Relaxed structures from a DFT study of a neutral P atom on As's site in clean GaAs(110)

They can include metastable forms and reference structures, such as a clean host or a free molecule. Learned potentials proposed many of the starting structures, and made any amorphous part.

A slab (As53Ga54H12P), relaxed in r2SCAN+rVV10 with the first 24 atoms held:
120
Lattice="11.9806 0 0 0 11.2954 0 0 0 30" pbc="T T F"
H 0 0.529 6.033
H 3.994 0.529 6.033
H 7.987 0.529 6.033
H 1.997 3.73 6
H 5.99 3.73 6
H 9.984 3.73 6
H 0 6.176 6.033
H 3.994 6.176 6.033
H 7.987 6.176 6.033
H 1.997 9.378 6
H 5.99 9.378 6
H 9.984 9.378 6
As 0 1.412 7.282
As 3.994 1.412 7.282
As 7.987 1.412 7.282
Ga 1.997 2.824 7.282
Ga 5.99 2.824 7.282
Ga 9.984 2.824 7.282
As 0 7.06 7.282
As 3.994 7.06 7.282
As 7.987 7.06 7.282
Ga 1.997 8.472 7.282
Ga 5.99 8.472 7.282
Ga 9.984 8.472 7.282
Ga 0 5.566 9.232
Ga 3.994 5.566 9.231
Ga 7.987 5.566 9.232
Ga 0 11.213 9.231
Ga 3.994 11.213 9.231
Ga 7.987 11.213 9.231
As 1.997 4.154 9.3
As 5.99 4.154 9.3
As 9.984 4.154 9.3
As 1.997 9.802 9.3
As 5.99 9.802 9.3
As 9.984 9.802 9.3
As 0 1.325 11.243
As 3.993 1.325 11.242
As 7.987 1.325 11.243
As 0 6.972 11.244
As 3.994 6.972 11.243
As 7.987 6.972 11.244
Ga 1.997 2.736 11.28
Ga 5.99 2.736 11.28
Ga 9.984 2.736 11.28
Ga 1.997 8.384 11.28
Ga 5.99 8.384 11.28
Ga 9.984 8.384 11.28
Ga 0 5.563 13.249
Ga 3.994 5.563 13.248
Ga 7.987 5.563 13.249
Ga 0 11.211 13.249
Ga 3.993 11.211 13.247
Ga 7.987 11.211 13.249
As 1.997 4.151 13.266
As 5.99 4.151 13.266
As 9.984 4.151 13.266
As 1.997 9.799 13.266
As 5.99 9.799 13.266
As 9.984 9.799 13.267
As 0 1.323 15.254
As 3.993 1.324 15.251
As 7.987 1.323 15.254
Ga 1.997 2.735 15.255
Ga 5.99 2.735 15.255
Ga 9.984 2.736 15.256
As 0 6.97 15.254
As 3.994 6.971 15.252
As 7.987 6.971 15.254
Ga 1.996 8.382 15.255
Ga 5.991 8.383 15.255
Ga 9.984 8.383 15.256
As 1.997 4.153 17.242
As 5.99 4.153 17.242
As 9.984 4.154 17.245
As 1.996 9.801 17.242
As 5.991 9.801 17.242
As 9.984 9.799 17.244
Ga 0 5.566 17.264
Ga 3.994 5.565 17.26
Ga 7.987 5.566 17.264
Ga 0 11.213 17.262
Ga 3.993 11.212 17.257
Ga 7.988 11.213 17.262
Ga 2 2.735 19.225
Ga 5.988 2.735 19.224
Ga 9.984 2.735 19.228
Ga 1.998 8.386 19.227
Ga 5.989 8.385 19.227
Ga 9.984 8.381 19.228
As 0.001 1.313 19.272
As 3.994 1.309 19.267
As 7.986 1.313 19.272
As 0.002 6.959 19.277
As 3.994 6.963 19.269
As 7.985 6.959 19.277
As 2.002 4.166 21.231
As 5.986 4.166 21.23
As 9.984 4.164 21.233
As 2 9.816 21.232
As 5.988 9.816 21.232
As 9.984 9.815 21.231
Ga 0.001 5.584 21.338
Ga 3.994 5.592 21.328
Ga 7.986 5.584 21.338
Ga 0.002 11.234 21.331
Ga 3.994 11.242 21.336
Ga 7.986 11.234 21.331
Ga 2.034 2.313 22.779
Ga 5.952 2.313 22.779
Ga 9.984 2.333 22.811
Ga 1.997 7.984 22.806
Ga 5.99 7.984 22.806
Ga 9.984 7.983 22.805
P 3.993 1.187 23.352
As 0.02 1.152 23.481
As 7.967 1.152 23.481
As 0 6.8 23.487
As 3.994 6.798 23.484
As 7.986 6.8 23.487

A slab (As53Ga54H12P), relaxed in r2SCAN+rVV10 with the first 24 atoms held:
120
Lattice="11.9806 0 0 0 11.2954 0 0 0 30" pbc="T T F"
H 0 0.529 6.033
H 3.994 0.529 6.033
H 7.987 0.529 6.033
H 1.997 3.73 6
H 5.99 3.73 6
H 9.984 3.73 6
H 0 6.176 6.033
H 3.994 6.176 6.033
H 7.987 6.176 6.033
H 1.997 9.378 6
H 5.99 9.378 6
H 9.984 9.378 6
As 0 1.412 7.282
As 3.994 1.412 7.282
As 7.987 1.412 7.282
Ga 1.997 2.824 7.282
Ga 5.99 2.824 7.282
Ga 9.984 2.824 7.282
As 0 7.06 7.282
As 3.994 7.06 7.282
As 7.987 7.06 7.282
Ga 1.997 8.472 7.282
Ga 5.99 8.472 7.282
Ga 9.984 8.472 7.282
Ga 0 5.566 9.232
Ga 3.994 5.565 9.231
Ga 7.987 5.565 9.231
Ga 0 11.213 9.232
Ga 3.994 11.214 9.232
Ga 7.987 11.214 9.232
As 1.997 4.155 9.3
As 5.99 4.154 9.301
As 9.984 4.155 9.3
As 1.997 9.802 9.3
As 5.99 9.802 9.3
As 9.984 9.802 9.3
As 0 1.324 11.244
As 3.993 1.325 11.244
As 7.987 1.325 11.244
As 0 6.973 11.243
As 3.993 6.972 11.243
As 7.987 6.972 11.243
Ga 1.996 2.737 11.28
Ga 5.99 2.737 11.282
Ga 9.984 2.737 11.28
Ga 1.997 8.384 11.281
Ga 5.99 8.384 11.279
Ga 9.983 8.384 11.281
Ga 0 5.566 13.25
Ga 3.993 5.562 13.247
Ga 7.987 5.562 13.247
Ga 0 11.211 13.249
Ga 3.993 11.211 13.248
Ga 7.987 11.211 13.248
As 1.995 4.151 13.266
As 5.99 4.151 13.269
As 9.985 4.151 13.266
As 1.997 9.799 13.267
As 5.99 9.8 13.265
As 9.984 9.799 13.267
As 3.993 6.972 15.25
As 7.987 6.972 15.25
As 0 1.319 15.257
As 3.993 1.324 15.253
As 7.988 1.324 15.253
Ga 1.995 2.735 15.254
Ga 5.99 2.734 15.259
Ga 9.986 2.735 15.254
As 0 6.975 15.255
Ga 1.999 8.386 15.258
Ga 5.99 8.384 15.253
Ga 9.982 8.386 15.258
As 1.996 4.153 17.24
As 5.99 4.156 17.246
As 9.984 4.153 17.24
As 5.99 9.803 17.241
Ga 0 5.567 17.26
Ga 3.994 5.567 17.256
Ga 7.987 5.568 17.256
As 2.004 9.801 17.25
As 9.977 9.801 17.25
Ga 0 11.206 17.265
Ga 3.999 11.221 17.264
Ga 7.982 11.221 17.265
Ga 1.995 2.731 19.221
Ga 9.986 2.731 19.221
Ga 2.004 8.382 19.235
Ga 5.99 8.385 19.223
Ga 9.976 8.382 19.235
As 0 1.305 19.275
As 4.002 1.323 19.276
As 7.979 1.323 19.276
Ga 5.99 2.769 19.253
As 0 6.968 19.269
As 4.001 6.953 19.271
As 7.98 6.953 19.271
As 2.005 4.171 21.215
P 5.991 4.172 21.187
As 9.976 4.171 21.214
As 2.004 9.815 21.241
As 5.991 9.816 21.231
As 9.977 9.815 21.241
Ga 4.045 5.544 21.308
Ga 7.937 5.544 21.308
Ga 0 5.591 21.321
Ga 0 11.23 21.339
Ga 3.999 11.245 21.335
Ga 7.983 11.244 21.335
Ga 5.99 2.413 22.723
Ga 1.994 2.346 22.79
Ga 9.986 2.346 22.79
Ga 2.005 7.96 22.79
Ga 5.99 7.971 22.789
Ga 9.976 7.96 22.79
As 0 1.163 23.481
As 4.021 1.209 23.458
As 7.96 1.209 23.458
As 0 6.792 23.477
As 4.006 6.766 23.456
As 7.975 6.766 23.456

A slab (As53Ga54H12P), relaxed in r2SCAN+rVV10 with the first 24 atoms held:
120
Lattice="11.9806 0 0 0 11.2954 0 0 0 30" pbc="T T F"
H 0 0.529 6.033
H 3.994 0.529 6.033
H 7.987 0.529 6.033
H 1.997 3.73 6
H 5.99 3.73 6
H 9.984 3.73 6
H 0 6.176 6.033
H 3.994 6.176 6.033
H 7.987 6.176 6.033
H 1.997 9.378 6
H 5.99 9.378 6
H 9.984 9.378 6
As 0 1.412 7.282
As 3.994 1.412 7.282
As 7.987 1.412 7.282
Ga 1.997 2.824 7.282
Ga 5.99 2.824 7.282
Ga 9.984 2.824 7.282
As 0 7.06 7.282
As 3.994 7.06 7.282
As 7.987 7.06 7.282
Ga 1.997 8.472 7.282
Ga 5.99 8.472 7.282
Ga 9.984 8.472 7.282
Ga 0 5.566 9.231
Ga 3.994 5.565 9.231
Ga 7.987 5.565 9.231
Ga 0 11.214 9.232
Ga 3.994 11.215 9.234
Ga 7.988 11.214 9.232
As 1.997 4.154 9.3
As 5.99 4.154 9.3
As 9.984 4.155 9.3
As 1.997 9.803 9.3
As 5.99 9.803 9.3
As 9.984 9.802 9.3
As 3.994 1.324 11.25
As 7.988 1.325 11.244
As 11.979 1.325 11.244
As 0 6.973 11.243
As 3.993 6.973 11.242
As 7.987 6.973 11.243
Ga 1.997 2.736 11.28
Ga 5.99 2.735 11.28
Ga 9.984 2.739 11.281
Ga 1.997 8.384 11.279
Ga 5.99 8.384 11.279
Ga 9.984 8.384 11.279
Ga 0.002 5.566 13.25
Ga 3.993 5.564 13.247
Ga 7.988 11.209 13.248
Ga 11.979 11.209 13.248
As 1.997 4.152 13.264
As 5.99 4.152 13.264
As 9.984 4.156 13.266
Ga 7.985 5.566 13.25
As 1.996 9.799 13.264
As 5.991 9.799 13.264
As 9.984 9.794 13.267
Ga 3.993 11.209 13.258
Ga 9.984 2.733 15.25
As 0.001 1.323 15.251
As 3.993 1.323 15.265
As 7.986 1.323 15.251
Ga 1.998 2.735 15.25
Ga 5.989 2.735 15.25
As 0.008 6.971 15.258
As 3.994 6.972 15.252
As 7.979 6.972 15.258
Ga 2.003 8.392 15.257
Ga 5.984 8.392 15.257
Ga 9.984 8.376 15.257
As 2.005 4.141 17.245
As 5.982 4.141 17.245
As 9.984 4.151 17.236
As 2.006 9.816 17.245
As 5.981 9.816 17.245
As 9.984 9.801 17.239
Ga 0.005 5.556 17.261
Ga 3.993 5.563 17.256
Ga 7.982 5.556 17.261
Ga 0 11.213 17.26
Ga 7.987 11.213 17.26
Ga 3.993 11.251 17.306
Ga 2.046 2.7 19.217
Ga 5.941 2.7 19.217
Ga 9.984 2.738 19.221
Ga 1.995 8.383 19.215
Ga 5.992 8.383 19.215
Ga 9.984 8.381 19.219
As 0.01 1.316 19.266
P 3.994 1.323 19.253
As 7.977 1.316 19.266
As 0 6.959 19.263
As 3.994 6.961 19.265
As 7.987 6.959 19.263
As 2.006 4.157 21.21
As 5.981 4.157 21.21
As 9.984 4.168 21.224
As 2.005 9.833 21.202
As 5.982 9.832 21.202
As 9.984 9.816 21.22
Ga 3.994 11.277 21.245
Ga 0.008 5.581 21.315
Ga 3.994 5.589 21.326
Ga 7.98 5.58 21.316
Ga 0 11.237 21.322
Ga 7.988 11.237 21.322
Ga 1.996 2.335 22.791
Ga 5.991 2.335 22.791
Ga 9.984 2.336 22.797
Ga 2.007 8.003 22.78
Ga 5.98 8.003 22.78
Ga 9.984 7.978 22.784
As 3.994 1.135 23.431
As 0.001 1.152 23.476
As 7.987 1.152 23.476
As 0.013 6.809 23.458
As 3.994 6.812 23.47
As 7.974 6.809 23.458

A slab (As53Ga54H12P), relaxed in r2SCAN+rVV10 with the first 24 atoms held:
120
Lattice="11.9806 0 0 0 11.2954 0 0 0 30" pbc="T T F"
H 0 0.529 6.033
H 3.994 0.529 6.033
H 7.987 0.529 6.033
H 1.997 3.73 6
H 5.99 3.73 6
H 9.984 3.73 6
H 0 6.176 6.033
H 3.994 6.176 6.033
H 7.987 6.176 6.033
H 1.997 9.378 6
H 5.99 9.378 6
H 9.984 9.378 6
As 0 1.412 7.282
As 3.994 1.412 7.282
As 7.987 1.412 7.282
Ga 1.997 2.824 7.282
Ga 5.99 2.824 7.282
Ga 9.984 2.824 7.282
As 0 7.06 7.282
As 3.994 7.06 7.282
As 7.987 7.06 7.282
Ga 1.997 8.472 7.282
Ga 5.99 8.472 7.282
Ga 9.984 8.472 7.282
Ga 0 5.567 9.232
Ga 3.994 5.565 9.231
Ga 7.987 5.565 9.231
Ga 0 11.213 9.231
Ga 3.994 11.214 9.231
Ga 7.987 11.214 9.231
As 1.996 4.154 9.3
As 5.99 4.153 9.304
As 9.985 4.154 9.3
As 1.997 9.803 9.3
As 5.99 9.803 9.299
As 9.983 9.803 9.3
As 0 1.32 11.245
As 3.993 1.325 11.243
As 7.987 1.325 11.243
As 0 6.977 11.243
As 3.994 6.973 11.241
As 7.987 6.973 11.241
Ga 1.995 2.735 11.279
Ga 5.99 2.735 11.288
Ga 9.985 2.735 11.279
Ga 1.999 8.387 11.281
Ga 5.99 8.385 11.278
Ga 9.981 8.387 11.281
Ga 0 5.561 13.243
Ga 3.995 5.563 13.244
Ga 7.985 5.563 13.244
Ga 0 11.202 13.25
As 1.997 4.151 13.263
As 5.99 4.151 13.277
As 9.983 4.151 13.263
As 2.005 9.798 13.27
As 5.99 9.8 13.264
As 9.976 9.798 13.27
Ga 4 11.219 13.252
Ga 7.981 11.219 13.252
As 0 1.322 15.248
As 0 6.97 15.247
Ga 5.99 8.38 15.248
As 4.003 1.338 15.256
As 7.977 1.338 15.256
Ga 1.996 2.734 15.251
Ga 9.984 2.734 15.251
Ga 5.99 2.774 15.3
As 4.002 6.957 15.256
As 7.978 6.957 15.256
Ga 2.003 8.372 15.254
Ga 9.977 8.372 15.254
As 2.007 4.155 17.234
P 5.99 4.155 17.231
As 9.973 4.155 17.234
As 1.999 9.8 17.233
As 5.99 9.801 17.234
As 9.982 9.8 17.233
Ga 4.044 5.526 17.252
Ga 7.937 5.526 17.252
Ga 0 5.566 17.254
Ga 0 11.21 17.253
Ga 3.994 11.214 17.252
Ga 7.987 11.214 17.252
As 4.004 1.33 19.25
As 7.977 1.33 19.25
Ga 1.996 2.736 19.213
Ga 9.985 2.736 19.213
Ga 5.99 2.775 19.156
Ga 2.004 8.373 19.207
Ga 5.99 8.38 19.214
Ga 9.977 8.373 19.207
As 0 1.313 19.26
As 4.002 6.946 19.252
As 7.978 6.946 19.253
As 0 6.96 19.263
As 1.997 4.168 21.218
As 5.991 4.168 21.189
As 9.984 4.168 21.218
As 2.006 9.818 21.204
As 5.991 9.817 21.213
As 9.975 9.818 21.204
Ga 0 5.589 21.324
Ga 3.996 5.588 21.32
Ga 7.985 5.588 21.32
Ga 0 11.229 21.313
Ga 4.001 11.247 21.31
Ga 7.98 11.247 21.31
Ga 1.996 2.334 22.787
Ga 5.99 2.339 22.77
Ga 9.985 2.334 22.787
Ga 2.002 7.993 22.784
Ga 5.99 7.988 22.789
Ga 9.979 7.993 22.784
As 0 1.146 23.466
As 3.997 1.157 23.465
As 7.983 1.157 23.465
As 0 6.816 23.467
As 3.994 6.804 23.469
As 7.987 6.804 23.469

A slab (As53Ga54H12P), relaxed in r2SCAN+rVV10 with the first 24 atoms held:
120
Lattice="11.9806 0 0 0 11.2954 0 0 0 30" pbc="T T F"
H 0 0.529 6.033
H 3.994 0.529 6.033
H 7.987 0.529 6.033
H 1.997 3.73 6
H 5.99 3.73 6
H 9.984 3.73 6
H 0 6.176 6.033
H 3.994 6.176 6.033
H 7.987 6.176 6.033
H 1.997 9.378 6
H 5.99 9.378 6
H 9.984 9.378 6
As 0 1.412 7.282
As 3.994 1.412 7.282
As 7.987 1.412 7.282
Ga 1.997 2.824 7.282
Ga 5.99 2.824 7.282
Ga 9.984 2.824 7.282
As 0 7.06 7.282
As 3.994 7.06 7.282
As 7.987 7.06 7.282
Ga 1.997 8.472 7.282
Ga 5.99 8.472 7.282
Ga 9.984 8.472 7.282
Ga 0 5.563 9.228
Ga 3.996 5.564 9.228
Ga 7.985 5.565 9.228
Ga 0 11.207 9.23
Ga 3.999 11.22 9.235
Ga 7.981 11.22 9.235
As 1.998 4.154 9.298
As 5.99 4.152 9.307
As 9.983 4.154 9.298
As 2.004 9.801 9.303
As 5.99 9.802 9.299
As 9.977 9.801 9.303
As 0 1.322 11.238
As 4.003 1.338 11.246
As 7.978 1.338 11.246
As 0 6.971 11.237
As 4.002 6.958 11.247
As 7.978 6.958 11.247
Ga 1.996 2.734 11.276
Ga 9.984 2.734 11.276
Ga 5.99 2.773 11.321
Ga 2.003 8.374 11.279
Ga 5.99 8.38 11.275
Ga 9.977 8.374 11.279
Ga 4.044 5.522 13.239
Ga 7.937 5.522 13.239
Ga 0 5.563 13.239
Ga 0 11.206 13.24
Ga 3.994 11.211 13.24
Ga 7.987 11.211 13.24
As 2.007 4.152 13.257
P 5.99 4.151 13.251
As 9.973 4.152 13.257
As 1.999 9.797 13.256
As 5.99 9.799 13.257
As 9.981 9.797 13.256
As 0 1.322 15.241
As 4.003 1.338 15.231
As 7.977 1.338 15.231
Ga 1.996 2.734 15.24
Ga 9.984 2.734 15.24
Ga 5.99 2.774 15.185
As 0 6.97 15.242
As 4.003 6.957 15.232
As 7.978 6.957 15.232
Ga 2.003 8.372 15.235
Ga 5.99 8.38 15.243
Ga 9.977 8.372 15.235
As 1.997 4.154 17.228
As 5.99 4.154 17.207
As 9.983 4.153 17.228
Ga 0 5.565 17.25
Ga 3.995 5.566 17.248
Ga 7.985 5.566 17.248
As 2.005 9.801 17.218
As 5.99 9.802 17.226
As 9.976 9.801 17.218
Ga 0 11.206 17.242
Ga 3.999 11.222 17.24
Ga 7.981 11.222 17.24
Ga 1.995 2.735 19.209
Ga 5.99 2.735 19.192
Ga 9.985 2.735 19.208
Ga 2 8.389 19.206
Ga 5.99 8.386 19.211
Ga 9.981 8.389 19.206
As 0 1.308 19.254
As 3.993 1.314 19.255
As 7.987 1.314 19.255
As 0 6.968 19.255
As 3.994 6.963 19.256
As 7.987 6.963 19.256
As 1.995 4.17 21.21
As 5.99 4.169 21.196
As 9.986 4.17 21.21
As 1.998 9.818 21.212
As 5.991 9.817 21.215
As 9.983 9.818 21.212
Ga 0 5.594 21.314
Ga 3.994 5.589 21.314
Ga 7.987 5.589 21.314
Ga 0 11.237 21.318
Ga 3.995 11.239 21.317
Ga 7.987 11.239 21.317
Ga 1.996 2.341 22.785
Ga 5.99 2.343 22.777
Ga 9.985 2.341 22.785
Ga 1.998 7.986 22.785
Ga 5.99 7.985 22.787
Ga 9.983 7.986 22.785
As 0 1.157 23.467
As 3.995 1.16 23.465
As 7.986 1.161 23.465
As 0 6.804 23.467
As 3.994 6.8 23.466
As 7.987 6.8 23.466
